Relaxed crystal structures

PrAgAl3 (I4mm), relaxed in r2SCAN:
{"group": "I4mm", "cell": {"a": 4.302, "c": 11.11}, "sites": [["Pr", "2a", 0, 0, 0], ["Ag", "2a", 0, 0, 0.367], ["Al", "2a", 0, 0, 0.5937], ["Al", "4b", 0, 0.5, 0.2387]]}

LaPrAl4 (F-43m), relaxed in r2SCAN:
{"group": "F-43m", "cell": {"a": 8.095}, "sites": [["Pr", "4a", 0, 0, 0], ["La", "4c", 0.25, 0.25, 0.25], ["Al", "16e", 0.6248, 0.6248, 0.6248]]}

SrPrAl4 (F-43m), relaxed in r2SCAN:
{"group": "F-43m", "cell": {"a": 8.131}, "sites": [["Pr", "4a", 0, 0, 0], ["Sr", "4c", 0.25, 0.25, 0.25], ["Al", "16e", 0.6253, 0.6253, 0.6253]]}

SrPrAl4 (F-43m), relaxed in BEEF-vdW:
{"group": "F-43m", "cell": {"a": 8.144}, "sites": [["Pr", "4a", 0, 0, 0], ["Sr", "4c", 0.25, 0.25, 0.25], ["Al", "16e", 0.6254, 0.6254, 0.6254]]}

PrThAl4 (P6/mmm), relaxed in r2SCAN:
{"group": "P6/mmm", "cell": {"a": 4.415, "c": 8.498}, "sites": [["Pr", "1a", 0, 0, 0], ["Th", "1b", 0, 0, 0.5], ["Al", "4h", "1/3", "2/3", 0.2533]]}

Pr2ThAl4 (Immm), relaxed in r2SCAN:
{"group": "Immm", "cell": {"a": 4.355, "b": 19.524, "c": 4.343}, "sites": [["Th", "2c", 0.5, 0.5, 0], ["Pr", "4g", 0, 0.1869, 0], ["Al", "4g", 0, 0.3636, 0], ["Al", "4h", 0, 0.4354, 0.5]]}

PrYThAl4 (Imm2), relaxed in r2SCAN:
{"group": "Imm2", "cell": {"a": 4.322, "b": 4.308, "c": 19.211}, "sites": [["Th", "2b", 0, 0.5, 0], ["Pr", "2a", 0, 0, 0.19], ["Y", "2a", 0, 0, 0.8167], ["Al", "2a", 0, 0, 0.3608], ["Al", "2a", 0, 0, 0.6397], ["Al", "2b", 0, 0.5, 0.4348], ["Al", "2b", 0, 0.5, 0.5662]]}

PrSmThAl4 (Imm2), relaxed in r2SCAN:
{"group": "Imm2", "cell": {"a": 4.332, "b": 4.325, "c": 19.369}, "sites": [["Th", "2b", 0, 0.5, 0], ["Pr", "2a", 0, 0, 0.1888], ["Sm", "2a", 0, 0, 0.815], ["Al", "2a", 0, 0, 0.3621], ["Al", "2a", 0, 0, 0.6382], ["Al", "2b", 0, 0.5, 0.4351], ["Al", "2b", 0, 0.5, 0.5654]]}

PrSmThAl4 (Imm2), relaxed in r2SCAN:
{"group": "Imm2", "cell": {"a": 4.396, "b": 4.311, "c": 19.241}, "sites": [["Pr", "2b", 0, 0.5, 0], ["Th", "2a", 0, 0, 0.1867], ["Sm", "2a", 0, 0, 0.8115], ["Al", "2a", 0, 0, 0.3583], ["Al", "2a", 0, 0, 0.6405], ["Al", "2b", 0, 0.5, 0.4324], ["Al", "2b", 0, 0.5, 0.5652]]}

PrSmThAl4 (Pmmn), relaxed in r2SCAN:
{"group": "Pmmn", "origin": 2, "cell": {"a": 4.33, "b": 4.325, "c": 19.367}, "sites": [["Th", "2b", 0.25, 0.75, 0.7468], ["Pr", "2a", 0.25, 0.25, 0.9365], ["Sm", "2a", 0.25, 0.25, 0.5626], ["Al", "2a", 0.25, 0.25, 0.1152], ["Al", "2a", 0.25, 0.25, 0.3913], ["Al", "2b", 0.25, 0.75, 0.1876], ["Al", "2b", 0.25, 0.75, 0.318]]}
